Relaxed structures from a DFT study of interstitial F at the C core of the basal 90° Shockley partial in SiC (P63mc)

They can include metastable forms and reference structures, such as a clean host or a free molecule. Learned potentials proposed many of the starting structures, and made any amorphous part.

The defect in the perfect supercell (C448FSi448, charge +1), relaxed in r2SCAN:
897
Lattice="18.6574 -20.1532 -1.5388 18.6574 20.1532 1.5388 0 0 12.3107" pbc="T T T"
F 18.815 -19.198 -1.221
C 17.751 -15.619 0.032
Si 15.97 -15.061 0.008
Si 21.341 -15.063 0.015
C 15.981 -13.189 0.002
C 21.329 -13.189 0.009
Si 14.205 -12.574 0.001
Si 19.55 -12.561 0.007
Si 24.877 -12.591 0.001
C 14.21 -10.686 0.001
C 19.547 -10.676 0.002
C 24.876 -10.697 0
Si 10.661 -10.076 0.001
Si 15.988 -10.061 0.002
Si 21.326 -10.06 0.002
Si 26.654 -10.076 0
C 10.662 -8.188 0
C 15.991 -8.177 0.001
C 21.324 -8.176 0.001
C 26.654 -8.188 0
Si 7.111 -7.566 0
Si 12.438 -7.553 0.001
Si 28.43 -7.56 0
Si 17.768 -7.545 0.001
Si 23.102 -7.549 0
C 7.112 -5.67 0
C 12.438 -5.66 0
C 17.769 -5.654 0
C 23.101 -5.657 0
C 28.431 -5.665 0
Si 5.338 -5.055 0.001
Si 31.982 -5.05 0
Si 10.662 -5.039 0
Si 15.991 -5.033 0
Si 21.324 -5.032 0
Si 26.654 -5.039 0
C 5.334 -3.163 0
C 10.66 -3.151 0
C 26.656 -3.15 0
C 31.985 -3.158 0
C 15.991 -3.146 0
C 21.324 -3.146 0
Si 3.559 -2.548 0.002
Si 8.885 -2.522 0
Si 14.214 -2.517 0
Si 19.547 -2.516 0
Si 24.878 -2.518 0
Si 30.206 -2.523 0
C 35.494 -0.734 -0.005
C 3.548 -0.645 0.001
C 8.881 -0.627 0
C 14.213 -0.624 0
C 19.547 -0.623 0
C 24.88 -0.624 0
C 30.215 -0.626 0
Si 5.33 -0.006 0
Si 10.66 -0.002 0
Si 15.991 -0.001 0
Si 21.324 -0.001 0
Si 26.656 -0.002 0
Si 31.989 -0.003 -0.001
Si 17.722 -17.466 0.063
C 18.655 -18.263 1.503
Si 20.43 -17.618 1.531
C 15.104 -15.733 1.538
C 20.431 -15.719 1.533
C 13.326 -13.222 1.539
C 18.663 -13.188 1.55
C 23.988 -13.222 1.54
Si 16.878 -12.571 1.543
Si 22.217 -12.573 1.547
C 11.55 -10.699 1.54
C 16.88 -10.683 1.541
C 22.214 -10.684 1.543
Si 13.324 -10.069 1.541
Si 18.658 -10.059 1.542
Si 23.991 -10.068 1.54
C 7.998 -8.193 1.54
C 13.326 -8.182 1.54
C 18.657 -8.175 1.54
C 23.99 -8.182 1.539
C 29.318 -8.192 1.539
Si 9.774 -7.559 1.54
Si 25.767 -7.555 1.539
Si 15.102 -7.549 1.54
Si 20.435 -7.546 1.54
C 9.774 -5.664 1.539
C 15.103 -5.657 1.54
C 20.435 -5.654 1.539
C 25.767 -5.661 1.539
C 31.096 -5.67 1.539
Si 7.999 -5.044 1.54
Si 13.326 -5.036 1.54
Si 18.657 -5.032 1.539
Si 23.99 -5.035 1.539
Si 29.318 -5.043 1.539
C 7.996 -3.154 1.539
C 29.321 -3.153 1.539
C 13.325 -3.148 1.539
C 18.658 -3.145 1.539
C 23.99 -3.148 1.539
Si 6.222 -2.526 1.54
Si 11.549 -2.519 1.539
Si 16.88 -2.516 1.539
Si 22.213 -2.516 1.539
Si 27.543 -2.52 1.539
Si 32.865 -2.53 1.543
C 6.215 -0.63 1.538
C 11.547 -0.625 1.539
C 16.88 -0.623 1.539
C 22.214 -0.623 1.539
C 27.547 -0.626 1.538
C 32.884 -0.627 1.538
Si 2.658 -0.031 1.534
Si 7.995 -0.003 1.538
Si 13.325 -0.002 1.539
Si 18.658 -0.001 1.539
Si 23.99 -0.001 1.539
Si 29.322 -0.002 1.538
Si 34.664 -0.014 1.54
C 2.634 1.889 1.519
C 7.99 1.886 1.538
C 13.324 1.886 1.539
C 18.657 1.886 1.539
C 23.991 1.886 1.539
C 29.324 1.887 1.538
C 34.673 1.895 1.524
Si 4.436 2.518 1.539
Si 9.77 2.517 1.538
Si 15.102 2.516 1.539
Si 20.435 2.516 1.539
Si 25.767 2.517 1.538
Si 31.097 2.52 1.537
C 4.439 4.418 1.541
C 9.769 4.412 1.539
C 15.101 4.41 1.539
C 20.435 4.41 1.539
C 25.768 4.411 1.539
C 31.099 4.415 1.538
Si 7.995 5.038 1.539
Si 13.325 5.033 1.539
Si 18.657 5.031 1.539
Si 23.99 5.033 1.539
Si 29.319 5.038 1.539
C 7.994 6.926 1.539
C 13.325 6.921 1.539
C 18.657 6.919 1.539
C 23.99 6.921 1.539
C 29.32 6.926 1.539
Si 16.88 7.547 1.539
Si 22.213 7.548 1.539
Si 11.548 7.552 1.539
Si 27.542 7.555 1.539
C 11.548 9.447 1.539
C 16.88 9.442 1.539
C 22.214 9.442 1.539
C 27.543 9.449 1.539
Si 13.325 10.066 1.539
Si 18.658 10.059 1.539
Si 23.991 10.063 1.539
C 18.658 11.948 1.539
C 13.324 11.955 1.539
C 23.993 11.951 1.538
Si 15.1 12.577 1.539
Si 20.435 12.573 1.539
C 15.101 14.471 1.539
C 20.436 14.473 1.539
Si 18.657 15.082 1.538
C 18.658 17.012 1.541
Si 16.808 17.537 1.538
Si 18.663 19.467 1.55
Si 18.663 -15.061 1.562
C 0.929 -0.81 1.61
Si 17.773 -17.634 3.071
C 17.773 -15.734 3.079
Si 15.993 -15.108 3.079
Si 21.325 -15.104 3.079
C 15.994 -13.22 3.078
C 21.324 -13.215 3.08
Si 14.214 -12.589 3.078
Si 19.551 -12.571 3.086
Si 24.879 -12.592 3.078
C 14.216 -10.696 3.078
C 19.549 -10.682 3.082
C 24.877 -10.698 3.078
Si 10.661 -10.077 3.079
Si 15.991 -10.066 3.08
Si 21.326 -10.061 3.081
Si 26.654 -10.076 3.078
C 10.662 -8.189 3.079
C 15.991 -8.18 3.079
C 21.324 -8.177 3.079
C 26.654 -8.188 3.078
Si 7.11 -7.565 3.079
Si 12.438 -7.554 3.079
Si 28.43 -7.56 3.078
Si 17.768 -7.546 3.079
Si 23.102 -7.55 3.078
C 7.111 -5.669 3.079
C 12.438 -5.66 3.079
C 17.768 -5.655 3.078
C 23.101 -5.657 3.078
C 28.431 -5.665 3.077
Si 5.336 -5.052 3.079
Si 10.662 -5.039 3.078
Si 15.991 -5.033 3.078
Si 21.324 -5.033 3.078
Si 26.654 -5.039 3.078
Si 31.981 -5.05 3.079
C 5.336 -3.16 3.08
C 10.66 -3.151 3.078
C 26.656 -3.15 3.077
C 31.983 -3.158 3.08
C 15.991 -3.146 3.078
C 21.324 -3.146 3.078
Si 3.564 -2.536 3.083
Si 8.885 -2.522 3.078
Si 14.214 -2.517 3.078
Si 19.547 -2.516 3.078
Si 24.878 -2.518 3.077
Si 30.205 -2.523 3.078
C 3.552 -0.632 3.075
C 8.881 -0.627 3.078
C 14.213 -0.624 3.078
C 19.547 -0.623 3.078
C 24.88 -0.624 3.077
C 30.213 -0.627 3.076
C 35.542 -0.646 3.074
Si 5.33 -0.005 3.077
Si 10.659 -0.002 3.078
Si 15.991 -0.001 3.078
Si 21.324 -0.001 3.078
Si 26.656 -0.002 3.077
Si 31.987 -0.004 3.077
C 5.322 1.885 3.075
C 10.657 1.886 3.077
C 15.99 1.886 3.078
C 21.324 1.887 3.078
C 26.658 1.886 3.077
C 31.99 1.886 3.074
Si 7.104 2.519 3.076
Si 12.436 2.516 3.078
Si 17.768 2.516 3.078
Si 23.101 2.516 3.078
Si 28.433 2.518 3.077
Si 33.76 2.521 3.075
C 7.105 4.413 3.078
C 12.435 4.41 3.078
C 17.768 4.409 3.078
C 23.102 4.41 3.078
C 28.434 4.412 3.078
Si 5.333 5.042 3.08
Si 10.659 5.035 3.078
Si 15.991 5.031 3.078
Si 21.324 5.031 3.078
Si 26.655 5.035 3.078
Si 31.981 5.043 3.079
C 10.659 6.923 3.078
C 15.991 6.919 3.078
C 21.324 6.919 3.078
C 26.656 6.923 3.078
Si 14.214 7.549 3.078
Si 19.547 7.547 3.078
Si 8.884 7.556 3.078
Si 24.878 7.551 3.078
Si 30.205 7.56 3.079
C 14.213 9.444 3.078
C 19.547 9.441 3.078
C 24.879 9.445 3.079
C 8.883 9.451 3.078
Si 10.66 10.072 3.078
Si 15.991 10.062 3.078
Si 21.325 10.061 3.078
Si 26.655 10.071 3.078
C 15.991 11.951 3.079
C 21.326 11.95 3.078
Si 12.437 12.587 3.078
Si 17.769 12.573 3.078
Si 23.108 12.574 3.078
C 17.768 14.472 3.079
C 23.113 14.464 3.078
Si 15.983 15.076 3.086
Si 21.342 15.066 3.082
C 21.355 16.941 3.084
C 15.977 16.959 3.094
Si 19.59 17.501 3.153
C 18.659 -18.269 4.609
Si 20.435 -17.631 4.612
C 15.108 -15.739 4.617
C 20.435 -15.735 4.616
Si 18.661 -15.107 4.618
C 13.329 -13.226 4.617
C 18.659 -13.218 4.618
C 23.988 -13.223 4.616
Si 16.882 -12.586 4.617
Si 22.215 -12.585 4.617
C 11.551 -10.701 4.617
C 16.882 -10.693 4.617
C 22.213 -10.692 4.617
Si 13.326 -10.073 4.617
Si 18.657 -10.062 4.618
Si 23.99 -10.071 4.617
C 7.998 -8.193 4.618
C 13.327 -8.185 4.617
C 18.657 -8.177 4.617
C 23.989 -8.184 4.617
C 29.318 -8.192 4.617
Si 9.774 -7.559 4.617
Si 15.102 -7.55 4.617
Si 25.766 -7.555 4.616
Si 20.434 -7.546 4.617
C 9.773 -5.664 4.617
C 15.103 -5.657 4.617
C 20.434 -5.655 4.617
C 25.766 -5.661 4.616
C 31.094 -5.669 4.617
Si 7.998 -5.043 4.618
Si 13.326 -5.036 4.617
Si 18.657 -5.032 4.617
Si 23.989 -5.035 4.616
Si 29.317 -5.043 4.617
C 7.996 -3.153 4.617
C 29.32 -3.153 4.616
C 13.325 -3.148 4.617
C 18.658 -3.145 4.617
C 23.99 -3.148 4.616
Si 6.222 -2.524 4.618
Si 11.549 -2.519 4.617
Si 16.88 -2.516 4.617
Si 22.213 -2.517 4.616
Si 27.542 -2.52 4.616
Si 32.871 -2.528 4.617
C 0.884 -0.633 4.616
C 6.215 -0.628 4.617
C 11.547 -0.625 4.617
C 16.88 -0.623 4.617
C 22.214 -0.623 4.616
C 27.546 -0.626 4.616
C 32.876 -0.63 4.615
Si 2.662 -0.005 4.613
Si 7.994 -0.003 4.617
Si 13.325 -0.002 4.617
Si 18.658 -0.001 4.617
Si 23.99 -0.001 4.616
Si 29.321 -0.003 4.615
Si 34.65 -0.008 4.615
C 2.658 1.888 4.608
C 7.99 1.886 4.615
C 13.323 1.886 4.616
C 18.657 1.886 4.617
C 23.991 1.886 4.616
C 29.324 1.886 4.615
C 34.655 1.885 4.61
Si 4.438 2.521 4.615
Si 9.77 2.517 4.616
Si 15.102 2.516 4.616
Si 20.435 2.516 4.616
Si 25.767 2.517 4.616
Si 31.098 2.519 4.615
C 4.44 4.416 4.616
C 9.77 4.412 4.616
C 15.101 4.41 4.616
C 20.435 4.409 4.617
C 25.768 4.411 4.616
C 31.098 4.414 4.617
Si 7.995 5.037 4.617
Si 13.325 5.032 4.616
Si 18.657 5.03 4.617
Si 23.99 5.033 4.617
Si 29.319 5.037 4.617
C 7.995 6.926 4.617
C 13.325 6.921 4.616
C 18.657 6.918 4.617
C 23.99 6.92 4.617
C 29.32 6.925 4.617
Si 16.88 7.547 4.617
Si 22.213 7.548 4.617
Si 11.548 7.552 4.616
Si 27.543 7.555 4.617
C 11.548 9.447 4.616
C 16.88 9.441 4.617
C 22.213 9.443 4.617
C 27.543 9.449 4.617
Si 13.325 10.066 4.617
Si 18.657 10.06 4.617
Si 23.991 10.065 4.618
C 18.657 11.949 4.618
C 13.324 11.954 4.617
C 23.992 11.953 4.619
Si 15.1 12.576 4.62
Si 20.437 12.572 4.62
C 15.099 14.469 4.623
C 20.437 14.465 4.62
Si 18.652 15.064 4.633
C 18.647 16.94 4.647
Si 16.88 17.604 4.62
Si 18.656 20.122 4.608
Si 17.77 -17.635 6.145
C 17.774 -15.737 6.158
Si 15.994 -15.11 6.156
Si 21.326 -15.105 6.153
C 15.994 -13.222 6.157
C 21.324 -13.216 6.154
Si 14.215 -12.591 6.155
Si 19.55 -12.577 6.152
Si 24.879 -12.592 6.154
C 14.216 -10.697 6.156
C 19.548 -10.686 6.154
C 24.877 -10.698 6.155
Si 10.662 -10.077 6.155
Si 15.991 -10.067 6.155
Si 21.325 -10.063 6.154
Si 26.654 -10.076 6.155
C 10.662 -8.189 6.156
C 15.991 -8.181 6.155
C 21.323 -8.178 6.155
C 26.654 -8.188 6.155
Si 7.109 -7.563 6.156
Si 12.438 -7.554 6.155
Si 23.101 -7.55 6.155
Si 28.43 -7.56 6.155
Si 17.768 -7.547 6.155
C 7.108 -5.667 6.156
C 12.438 -5.661 6.155
C 17.768 -5.655 6.155
C 23.101 -5.657 6.155
C 28.43 -5.665 6.155
Si 5.333 -5.047 6.156
Si 10.662 -5.039 6.156
Si 15.991 -5.033 6.155
Si 21.324 -5.033 6.155
Si 26.654 -5.039 6.155
Si 31.981 -5.048 6.155
C 5.33 -3.155 6.156
C 10.66 -3.151 6.156
C 26.655 -3.15 6.155
C 31.984 -3.157 6.155
C 15.991 -3.146 6.155
C 21.324 -3.146 6.155
Si 3.555 -2.526 6.155
Si 8.885 -2.521 6.156
Si 14.214 -2.517 6.155
Si 19.547 -2.516 6.155
Si 24.878 -2.518 6.155
Si 30.206 -2.523 6.155
C 3.548 -0.627 6.156
C 8.88 -0.626 6.156
C 14.213 -0.624 6.155
C 19.547 -0.623 6.155
C 24.88 -0.624 6.155
C 30.211 -0.628 6.154
C 35.538 -0.633 6.153
Si 5.328 -0.003 6.155
Si 10.659 -0.002 6.155
Si 15.991 -0.001 6.155
Si 21.324 -0.001 6.155
Si 26.656 -0.002 6.155
Si 31.985 -0.005 6.154
C 5.324 1.887 6.154
C 10.657 1.886 6.155
C 15.99 1.886 6.155
C 21.324 1.886 6.155
C 26.658 1.886 6.155
C 31.989 1.885 6.153
Si 7.104 2.519 6.154
Si 12.435 2.516 6.155
Si 17.768 2.516 6.155
Si 23.101 2.516 6.155
Si 28.433 2.517 6.154
Si 33.762 2.519 6.152
C 7.104 4.413 6.155
C 12.435 4.41 6.155
C 17.768 4.409 6.155
C 23.102 4.41 6.155
C 28.433 4.412 6.155
Si 5.331 5.042 6.155
Si 10.66 5.035 6.155
Si 15.991 5.031 6.155
Si 21.324 5.031 6.155
Si 26.655 5.035 6.155
Si 31.985 5.04 6.155
C 10.66 6.923 6.155
C 15.991 6.919 6.155
C 21.324 6.919 6.155
C 26.656 6.922 6.156
Si 14.213 7.549 6.155
Si 19.547 7.546 6.155
Si 8.885 7.556 6.155
Si 24.878 7.551 6.156
Si 30.208 7.558 6.156
C 14.213 9.443 6.156
C 19.547 9.441 6.156
C 24.879 9.445 6.157
C 8.884 9.451 6.155
Si 10.661 10.072 6.155
Si 15.99 10.06 6.156
Si 21.325 10.062 6.157
Si 26.655 10.071 6.156
C 15.989 11.947 6.157
C 21.325 11.95 6.158
Si 12.436 12.588 6.156
Si 17.765 12.57 6.161
Si 23.102 12.584 6.156
C 17.762 14.461 6.165
C 23.101 14.481 6.156
Si 15.989 15.094 6.159
Si 21.325 15.098 6.157
C 15.99 16.988 6.157
C 21.323 16.992 6.157
Si 19.546 17.615 6.164
C 18.658 -18.271 7.699
Si 20.433 -17.621 7.692
C 15.107 -15.738 7.697
C 20.434 -15.723 7.698
Si 18.664 -15.079 7.683
C 13.328 -13.224 7.695
C 18.661 -13.201 7.69
C 23.988 -13.221 7.693
Si 16.879 -12.578 7.692
Si 22.218 -12.573 7.687
C 11.551 -10.7 7.694
C 16.881 -10.687 7.694
C 22.214 -10.685 7.691
Si 13.325 -10.071 7.693
Si 18.658 -10.06 7.692
Si 23.991 -10.068 7.693
C 7.997 -8.192 7.694
C 13.326 -8.184 7.694
C 18.657 -8.176 7.693
C 23.99 -8.182 7.694
C 29.317 -8.192 7.694
Si 9.774 -7.559 7.694
Si 25.767 -7.555 7.694
Si 15.102 -7.55 7.694
Si 20.435 -7.546 7.694
C 9.773 -5.664 7.694
C 15.103 -5.657 7.694
C 20.435 -5.655 7.694
C 25.767 -5.661 7.694
C 31.094 -5.67 7.693
Si 7.997 -5.043 7.694
Si 13.326 -5.036 7.694
Si 18.657 -5.032 7.694
Si 23.99 -5.035 7.694
Si 29.317 -5.043 7.694
C 7.995 -3.153 7.694
C 29.319 -3.153 7.693
C 13.325 -3.148 7.694
C 18.658 -3.146 7.694
C 23.99 -3.148 7.694
Si 6.221 -2.524 7.693
Si 11.549 -2.519 7.694
Si 16.88 -2.516 7.694
Si 22.213 -2.517 7.694
Si 27.542 -2.52 7.693
Si 32.87 -2.528 7.692
C 0.883 -0.632 7.697
C 6.213 -0.627 7.695
C 11.547 -0.625 7.694
C 16.88 -0.623 7.694
C 22.214 -0.623 7.694
C 27.546 -0.626 7.694
C 32.875 -0.631 7.693
Si 2.662 -0.003 7.696
Si 7.993 -0.002 7.694
Si 13.325 -0.001 7.694
Si 18.658 -0.001 7.694
Si 23.991 -0.001 7.694
Si 29.321 -0.003 7.693
Si 34.647 -0.009 7.69
C 2.66 1.889 7.695
C 7.99 1.886 7.694
C 13.323 1.886 7.694
C 18.657 1.886 7.694
C 23.991 1.886 7.694
C 29.323 1.886 7.693
C 34.653 1.884 7.692
Si 4.44 2.521 7.692
Si 9.77 2.517 7.694
Si 15.102 2.516 7.694
Si 20.435 2.516 7.694
Si 25.767 2.517 7.694
Si 31.097 2.518 7.692
C 4.441 4.416 7.694
C 9.77 4.412 7.694
C 15.101 4.41 7.694
C 20.435 4.409 7.694
C 25.768 4.411 7.694
C 31.099 4.413 7.694
Si 7.996 5.038 7.693
Si 13.325 5.032 7.694
Si 18.657 5.03 7.694
Si 23.99 5.032 7.694
Si 29.32 5.037 7.694
C 7.995 6.926 7.694
C 13.325 6.92 7.694
C 18.658 6.918 7.694
C 23.99 6.92 7.694
C 29.321 6.925 7.694
Si 16.88 7.546 7.694
Si 22.213 7.548 7.694
Si 11.548 7.553 7.694
Si 27.543 7.555 7.694
C 11.548 9.447 7.694
C 16.881 9.44 7.694
C 22.214 9.442 7.695
C 27.544 9.449 7.694
Si 13.325 10.066 7.694
Si 18.659 10.059 7.695
Si 23.99 10.067 7.695
C 18.659 11.947 7.696
C 13.324 11.956 7.694
C 23.99 11.957 7.695
Si 15.101 12.58 7.694
Si 20.435 12.579 7.695
C 15.1 14.477 7.694
C 20.434 14.478 7.695
Si 18.656 15.094 7.695
C 18.655 16.988 7.696
Si 16.879 17.621 7.694
Si 18.655 20.146 7.693
Si 17.726 -17.543 9.155
C 17.764 -15.67 9.223
Si 15.979 -15.08 9.232
Si 21.341 -15.062 9.218
C 15.987 -13.202 9.234
C 21.329 -13.189 9.224
Si 14.209 -12.581 9.233
Si 19.55 -12.563 9.228
Si 24.877 -12.591 9.232
C 14.213 -10.69 9.233
C 19.547 -10.678 9.231
C 24.876 -10.697 9.233
Si 10.661 -10.076 9.233
Si 15.989 -10.062 9.232
Si 21.326 -10.06 9.231
Si 26.654 -10.076 9.233
C 10.662 -8.188 9.233
C 15.991 -8.178 9.232
C 21.324 -8.176 9.233
C 26.654 -8.188 9.233
Si 7.11 -7.564 9.233
Si 12.438 -7.553 9.232
Si 28.43 -7.56 9.233
Si 17.768 -7.546 9.233
Si 23.102 -7.549 9.233
C 7.109 -5.668 9.233
C 12.438 -5.66 9.233
C 17.769 -5.654 9.233
C 23.101 -5.657 9.233
C 28.431 -5.665 9.233
Si 31.981 -5.051 9.231
Si 5.335 -5.049 9.232
Si 10.661 -5.039 9.233
Si 15.991 -5.033 9.233
Si 21.324 -5.032 9.233
Si 26.654 -5.038 9.233
C 5.333 -3.157 9.232
C 10.66 -3.151 9.233
C 26.656 -3.15 9.233
C 31.982 -3.159 9.23
C 15.991 -3.146 9.233
C 21.324 -3.146 9.233
Si 3.562 -2.53 9.229
Si 8.884 -2.521 9.233
Si 14.214 -2.517 9.233
Si 19.547 -2.516 9.233
Si 24.878 -2.518 9.233
Si 30.205 -2.524 9.231
C 3.546 -0.627 9.24
C 8.88 -0.626 9.233
C 14.213 -0.624 9.233
C 19.547 -0.623 9.233
C 24.88 -0.624 9.233
C 30.211 -0.628 9.233
C 35.538 -0.644 9.231
Si 5.329 -0.003 9.234
Si 10.659 -0.002 9.233
Si 15.991 -0.001 9.233
Si 21.324 -0.001 9.233
Si 26.656 -0.002 9.233
Si 31.985 -0.005 9.231
C 5.324 1.886 9.232
C 10.657 1.886 9.233
C 15.99 1.886 9.233
C 21.324 1.886 9.233
C 26.658 1.886 9.233
C 31.987 1.884 9.232
Si 7.105 2.519 9.233
Si 12.436 2.516 9.233
Si 17.768 2.516 9.233
Si 23.101 2.516 9.233
Si 28.433 2.518 9.232
Si 33.756 2.517 9.228
C 7.105 4.414 9.232
C 12.435 4.41 9.233
C 17.768 4.409 9.233
C 23.102 4.41 9.233
C 28.434 4.412 9.233
Si 5.334 5.043 9.23
Si 10.659 5.035 9.233
Si 15.991 5.031 9.233
Si 21.324 5.031 9.233
Si 26.655 5.035 9.233
Si 31.983 5.041 9.233
C 10.659 6.923 9.233
C 15.991 6.919 9.233
C 21.324 6.919 9.233
C 26.656 6.923 9.233
Si 14.214 7.549 9.233
Si 19.547 7.547 9.233
Si 8.884 7.556 9.233
Si 24.878 7.551 9.233
Si 30.207 7.559 9.233
C 14.213 9.443 9.233
C 19.548 9.441 9.234
C 24.879 9.446 9.233
C 8.883 9.451 9.233
Si 10.66 10.072 9.233
Si 15.991 10.061 9.232
Si 21.325 10.063 9.233
Si 26.655 10.072 9.233
C 15.99 11.949 9.232
C 21.325 11.952 9.232
Si 12.436 12.587 9.233
Si 17.767 12.573 9.231
Si 23.102 12.585 9.233
C 17.764 14.467 9.229
C 23.101 14.482 9.233
Si 15.988 15.095 9.23
Si 21.325 15.1 9.232
C 15.99 16.988 9.23
C 21.323 16.994 9.233
Si 19.546 17.619 9.226
C 0.905 -0.728 10.733
C 18.65 -17.75 10.757
Si 20.513 -17.471 10.761
C 15.11 -15.724 10.774
C 20.469 -15.623 10.771
Si 18.661 -15.042 10.778
C 13.326 -13.219 10.772
C 18.658 -13.177 10.772
C 23.986 -13.221 10.772
Si 16.873 -12.563 10.773
Si 22.216 -12.573 10.772
C 11.549 -10.698 10.772
C 16.878 -10.678 10.772
C 22.213 -10.684 10.772
Si 13.323 -10.067 10.772
Si 18.657 -10.057 10.772
Si 23.991 -10.068 10.772
C 7.998 -8.193 10.771
C 13.326 -8.181 10.772
C 18.657 -8.174 10.772
C 23.99 -8.182 10.772
C 29.318 -8.192 10.772
Si 9.774 -7.559 10.772
Si 25.767 -7.555 10.772
Si 15.102 -7.548 10.772
Si 20.436 -7.546 10.772
C 9.774 -5.664 10.772
C 15.103 -5.656 10.772
C 20.435 -5.654 10.772
C 25.767 -5.661 10.772
C 31.096 -5.67 10.772
Si 7.998 -5.044 10.772
Si 13.326 -5.036 10.772
Si 18.658 -5.032 10.772
Si 23.99 -5.035 10.772
Si 29.318 -5.043 10.772
C 7.996 -3.154 10.772
C 29.321 -3.153 10.772
C 13.325 -3.148 10.772
C 18.658 -3.146 10.772
C 23.99 -3.148 10.772
Si 6.222 -2.526 10.772
Si 11.549 -2.519 10.772
Si 16.88 -2.516 10.772
Si 22.213 -2.516 10.772
Si 27.543 -2.52 10.772
Si 32.863 -2.532 10.767
C 6.215 -0.629 10.773
C 11.547 -0.625 10.772
C 16.88 -0.623 10.772
C 22.214 -0.623 10.772
C 27.546 -0.626 10.772
C 32.879 -0.631 10.77
Si 2.66 -0.013 10.785
Si 7.994 -0.003 10.772
Si 13.325 -0.002 10.772
Si 18.658 -0.001 10.772
Si 23.99 -0.001 10.772
Si 29.322 -0.003 10.771
Si 34.657 -0.022 10.765
C 2.643 1.894 10.781
C 7.99 1.886 10.772
C 13.324 1.886 10.772
C 18.657 1.886 10.772
C 23.991 1.886 10.772
C 29.324 1.886 10.772
C 34.659 1.881 10.775
Si 4.441 2.522 10.768
Si 9.77 2.517 10.772
Si 15.102 2.516 10.772
Si 20.435 2.516 10.772
Si 25.767 2.517 10.771
Si 31.097 2.52 10.771
C 4.441 4.42 10.769
C 9.769 4.412 10.772
C 15.101 4.41 10.772
C 20.435 4.409 10.772
C 25.768 4.411 10.772
C 31.099 4.415 10.772
Si 7.995 5.038 10.772
Si 13.325 5.033 10.772
Si 18.657 5.03 10.772
Si 23.99 5.033 10.772
Si 29.319 5.038 10.772
C 7.994 6.926 10.772
C 13.325 6.921 10.772
C 18.657 6.918 10.772
C 23.99 6.921 10.772
C 29.32 6.926 10.772
Si 16.88 7.547 10.772
Si 22.213 7.548 10.772
Si 11.548 7.552 10.772
Si 27.542 7.555 10.771
C 11.548 9.447 10.772
C 16.88 9.441 10.772
C 22.214 9.443 10.772
C 27.543 9.449 10.771
Si 13.324 10.066 10.772
Si 18.658 10.06 10.772
Si 23.991 10.066 10.771
C 13.324 11.955 10.771
C 18.658 11.95 10.771
C 23.991 11.955 10.771
Si 15.1 12.576 10.768
Si 20.437 12.575 10.77
C 15.099 14.469 10.765
C 20.436 14.471 10.77
Si 18.655 15.075 10.761
C 18.65 16.959 10.752
Si 16.877 17.607 10.767
Si 18.648 20.133 10.774
Si 19.581 17.54 12.25
C 5.321 1.886 12.31
C 10.657 1.886 12.311
C 15.99 1.886 12.311
C 21.324 1.886 12.311
C 26.657 1.886 12.31
C 31.993 1.888 12.309
Si 7.104 2.518 12.31
Si 12.436 2.517 12.311
Si 17.768 2.516 12.311
Si 23.101 2.516 12.31
Si 28.432 2.518 12.31
Si 33.763 2.532 12.309
C 7.103 4.413 12.311
C 12.435 4.41 12.311
C 17.768 4.409 12.311
C 23.102 4.41 12.31
C 28.433 4.412 12.31
Si 5.331 5.043 12.311
Si 10.659 5.035 12.311
Si 15.991 5.031 12.311
Si 21.324 5.031 12.31
Si 26.655 5.035 12.31
Si 31.982 5.046 12.311
C 10.659 6.923 12.311
C 15.991 6.919 12.311
C 21.324 6.919 12.311
C 26.656 6.923 12.311
Si 14.214 7.549 12.311
Si 19.547 7.547 12.31
Si 8.884 7.556 12.311
Si 24.878 7.551 12.31
Si 30.205 7.561 12.311
C 14.214 9.444 12.311
C 19.547 9.441 12.311
C 24.879 9.445 12.31
C 8.883 9.451 12.311
Si 10.66 10.072 12.311
Si 15.991 10.062 12.31
Si 21.325 10.062 12.311
Si 26.655 10.071 12.31
C 15.991 11.952 12.31
C 21.325 11.952 12.311
Si 12.437 12.587 12.31
Si 17.769 12.574 12.311
Si 23.106 12.578 12.311
C 17.768 14.473 12.31
C 23.108 14.471 12.311
Si 15.982 15.076 12.302
Si 21.336 15.077 12.308
C 15.977 16.959 12.293
C 21.344 16.961 12.306
